Relaxed structures from a DFT study of these cases:
- Mo in place of one Si atom 0.6 Å below the Ni-terminated δ-Ni2Si(100) surface; axes b < a < c
- Mo in place of one Si atom 3.1 Å below the Ni-terminated δ-Ni2Si(100) surface; axes b < a < c
- Mo in place of one Si atom 3.5 Å below the Ni-terminated δ-Ni2Si(100) surface; axes b < a < c

They can include metastable forms, forms that only their symmetry keeps from distorting, and reference structures, such as a clean host or a free molecule. Many lattices were held, and may come from another functional. Learned potentials proposed many of the starting structures, and made any amorphous part.

A slab (1 Mo, 40 Ni and 19 Si atoms), relaxed in rev-vdW-DF2 with the first 24 atoms held:
60
Lattice="7.9554 0 0 -3.4654 6.5672 0 0 0 25.6" pbc="T T F"
Ni 0.833 1.489 5.5
Ni -0.9 4.773 5.5
Ni 3.056 2.662 6.145
Ni 1.323 5.945 6.145
Si 6.811 0.446 6.372
Si 5.078 3.729 6.372
Si 2.833 0.446 6.732
Si 1.101 3.729 6.732
Ni -0.922 2.662 6.958
Ni -2.655 5.945 6.958
Ni 4.811 1.489 7.603
Ni 3.078 4.773 7.603
Ni 1.412 1.794 8.006
Ni -0.321 5.078 8.006
Ni 7.145 0.622 8.652
Ni 5.412 3.905 8.652
Si 3.39 2.838 8.878
Si 1.657 6.122 8.878
Si -0.588 2.838 9.238
Si -2.321 6.122 9.238
Ni 3.167 0.622 9.464
Ni 1.434 3.905 9.464
Ni 5.39 1.794 10.109
Ni 3.657 5.078 10.109
Ni 0.834 1.49 10.536
Ni -0.896 4.775 10.531
Ni 1.328 5.948 11.114
Ni 3.064 2.666 11.165
Si 5.09 3.735 11.346
Si 6.813 0.447 11.38
Si 2.836 0.445 11.75
Si 1.101 3.732 11.751
Ni -0.905 2.662 12.009
Ni -2.646 5.959 12.009
Ni 4.821 1.432 12.597
Ni 3.037 4.814 12.598
Ni 1.397 1.787 13.048
Ni -0.263 5.109 13.025
Ni 5.463 3.932 13.555
Ni 7.143 0.621 13.67
Si 3.389 2.838 13.834
Si 1.694 6.141 14.056
Si -0.598 2.808 14.339
Si -2.351 6.13 14.339
Ni 3.153 0.626 14.5
Ni 1.43 3.892 14.499
Ni 5.287 1.961 15.031
Ni 3.737 4.9 15.031
Ni -0.887 4.779 15.482
Ni 0.961 1.556 15.619
Ni 3.09 2.68 16.143
Ni 1.141 5.851 16.249
Mo 6.777 0.428 16.306
Ni -0.945 2.743 16.806
Ni -2.601 5.881 16.806
Si 2.79 0.526 16.865
Si 1.143 3.649 16.864
Si 4.982 3.679 16.947
Ni 4.868 1.434 17.413
Ni 3.064 4.852 17.413

A slab (1 Mo, 40 Ni and 19 Si atoms), relaxed in rev-vdW-DF2 with the first 24 atoms held:
60
Lattice="7.9554 0 0 -3.4654 6.5672 0 0 0 25.6" pbc="T T F"
Ni 0.833 1.489 5.5
Ni -0.9 4.773 5.5
Ni 3.056 2.662 6.145
Ni 1.323 5.945 6.145
Si 6.811 0.446 6.372
Si 5.078 3.729 6.372
Si 2.833 0.446 6.732
Si 1.101 3.729 6.732
Ni -0.922 2.662 6.958
Ni -2.655 5.945 6.958
Ni 4.811 1.489 7.603
Ni 3.078 4.773 7.603
Ni 1.412 1.794 8.006
Ni -0.321 5.078 8.006
Ni 7.145 0.622 8.652
Ni 5.412 3.905 8.652
Si 3.39 2.838 8.878
Si 1.657 6.122 8.878
Si -0.588 2.838 9.238
Si -2.321 6.122 9.238
Ni 3.167 0.622 9.464
Ni 1.434 3.905 9.464
Ni 5.39 1.794 10.109
Ni 3.657 5.078 10.109
Ni 0.852 1.502 10.521
Ni -0.879 4.781 10.521
Ni 3.064 2.659 11.154
Ni 1.325 5.953 11.154
Si 6.828 0.458 11.337
Si 5.098 3.735 11.336
Si 1.119 3.738 11.748
Si 2.836 0.447 11.798
Ni -0.889 2.679 11.979
Ni -2.64 5.952 11.975
Ni 4.836 1.502 12.564
Ni 3.097 4.782 12.582
Ni 1.391 1.775 13.075
Ni -0.348 5.07 13.075
Ni 7.116 0.649 13.592
Ni 5.418 3.866 13.591
Si 3.406 2.865 13.866
Si 1.688 6.119 13.864
Si -0.63 2.817 14.313
Ni 3.246 0.663 14.419
Ni 1.395 3.884 14.461
Mo -2.347 6.107 14.473
Ni 3.548 5.022 15.05
Ni 5.4 1.801 15.07
Ni 0.853 1.614 15.645
Ni -0.784 4.718 15.646
Ni 3.049 2.65 16.097
Ni 1.309 5.946 16.097
Si 2.807 0.432 16.723
Si 6.72 0.4 16.817
Si 1.131 3.745 16.843
Si 4.99 3.68 16.818
Ni -0.962 2.64 16.853
Ni -2.679 5.933 16.875
Ni 4.753 1.458 17.434
Ni 3.062 4.764 17.436

A slab (1 Mo, 40 Ni and 19 Si atoms), relaxed in rev-vdW-DF2 with the first 24 atoms held:
60
Lattice="7.9554 0 0 -3.4654 6.5672 0 0 0 25.6" pbc="T T F"
Ni 0.833 1.489 5.5
Ni -0.9 4.773 5.5
Ni 3.056 2.662 6.145
Ni 1.323 5.945 6.145
Si 6.811 0.446 6.372
Si 5.078 3.729 6.372
Si 2.833 0.446 6.732
Si 1.101 3.729 6.732
Ni -0.922 2.662 6.958
Ni -2.655 5.945 6.958
Ni 4.811 1.489 7.603
Ni 3.078 4.773 7.603
Ni 1.412 1.794 8.006
Ni -0.321 5.078 8.006
Ni 7.145 0.622 8.652
Ni 5.412 3.905 8.652
Si 3.39 2.838 8.878
Si 1.657 6.122 8.878
Si -0.588 2.838 9.238
Si -2.321 6.122 9.238
Ni 3.167 0.622 9.464
Ni 1.434 3.905 9.464
Ni 5.39 1.794 10.109
Ni 3.657 5.078 10.109
Ni 0.803 1.473 10.537
Ni -0.901 4.771 10.532
Ni 3.026 2.647 11.094
Ni 1.315 5.941 11.145
Si 5.119 3.751 11.362
Si 6.788 0.434 11.451
Si 2.856 0.437 11.805
Si 1.106 3.753 11.805
Ni -0.895 2.651 12.046
Ni -2.649 5.974 12.046
Ni 4.761 1.647 12.563
Ni 3.18 4.645 12.563
Ni 1.425 1.802 13.037
Ni -0.473 4.999 13.041
Ni 7.211 0.658 13.693
Ni 5.37 3.885 13.684
Mo 1.61 6.098 13.711
Si 3.377 2.833 14.042
Si -0.685 2.823 14.403
Si -2.389 6.055 14.402
Ni 3.055 0.616 14.546
Ni 1.364 3.818 14.546
Ni 5.3 1.709 15.025
Ni 3.534 5.055 15.024
Ni 0.797 1.473 15.646
Ni -0.835 4.81 15.588
Ni 1.269 5.921 16.105
Ni 2.962 2.616 16.246
Si 6.73 0.406 16.808
Ni -1.055 2.673 16.783
Ni -2.724 5.834 16.782
Si 2.763 0.379 16.868
Si 1.003 3.715 16.868
Si 4.883 3.629 17.1
Ni 4.747 1.39 17.456
Ni 2.958 4.781 17.455

A slab (1 Mo, 40 Ni and 19 Si atoms), relaxed in rev-vdW-DF2 with the first 24 atoms held:
60
Lattice="7.9554 0 0 -3.4654 6.5672 0 0 0 25.6" pbc="T T F"
Ni 0.833 1.489 5.5
Ni -0.9 4.773 5.5
Ni 3.056 2.662 6.145
Ni 1.323 5.945 6.145
Si 6.811 0.446 6.372
Si 5.078 3.729 6.372
Si 2.833 0.446 6.732
Si 1.101 3.729 6.732
Ni -0.922 2.662 6.958
Ni -2.655 5.945 6.958
Ni 4.811 1.489 7.603
Ni 3.078 4.773 7.603
Ni 1.412 1.794 8.006
Ni -0.321 5.078 8.006
Ni 7.145 0.622 8.652
Ni 5.412 3.905 8.652
Si 3.39 2.838 8.878
Si 1.657 6.122 8.878
Si -0.588 2.838 9.238
Si -2.321 6.122 9.238
Ni 3.167 0.622 9.464
Ni 1.434 3.905 9.464
Ni 5.39 1.794 10.109
Ni 3.657 5.078 10.109
Ni 0.819 1.481 10.51
Ni -0.867 4.79 10.508
Ni 1.349 5.958 11.099
Ni 3.057 2.662 11.177
Si 5.084 3.732 11.315
Si 6.81 0.444 11.531
Si 2.874 0.456 11.784
Si 1.133 3.756 11.784
Ni -0.908 2.68 11.952
Ni -2.631 5.946 11.952
Ni 4.871 1.403 12.618
Ni 3.042 4.871 12.619
Ni 1.259 1.713 12.978
Ni -0.232 5.124 12.984
Ni 5.516 3.96 13.506
Si 3.437 2.862 13.732
Ni 7.007 0.548 13.885
Ni 3.092 0.701 14.348
Si -0.623 2.819 14.276
Ni 1.458 3.798 14.348
Si -2.355 6.103 14.277
Ni 5.254 2.022 15.004
Ni 3.77 4.837 15.004
Mo 1.602 6.091 15.322
Ni -0.655 4.9 15.365
Ni 0.834 1.489 15.56
Ni 3.036 2.65 16.083
Si 2.718 0.512 16.675
Ni -1.044 2.835 16.708
Si 1.092 3.594 16.674
Ni -2.579 5.745 16.708
Si 7.09 0.592 16.843
Si 4.819 3.591 17.021
Ni 4.909 1.201 17.251
Ni 2.897 5.014 17.251
Ni 0.473 5.495 17.579
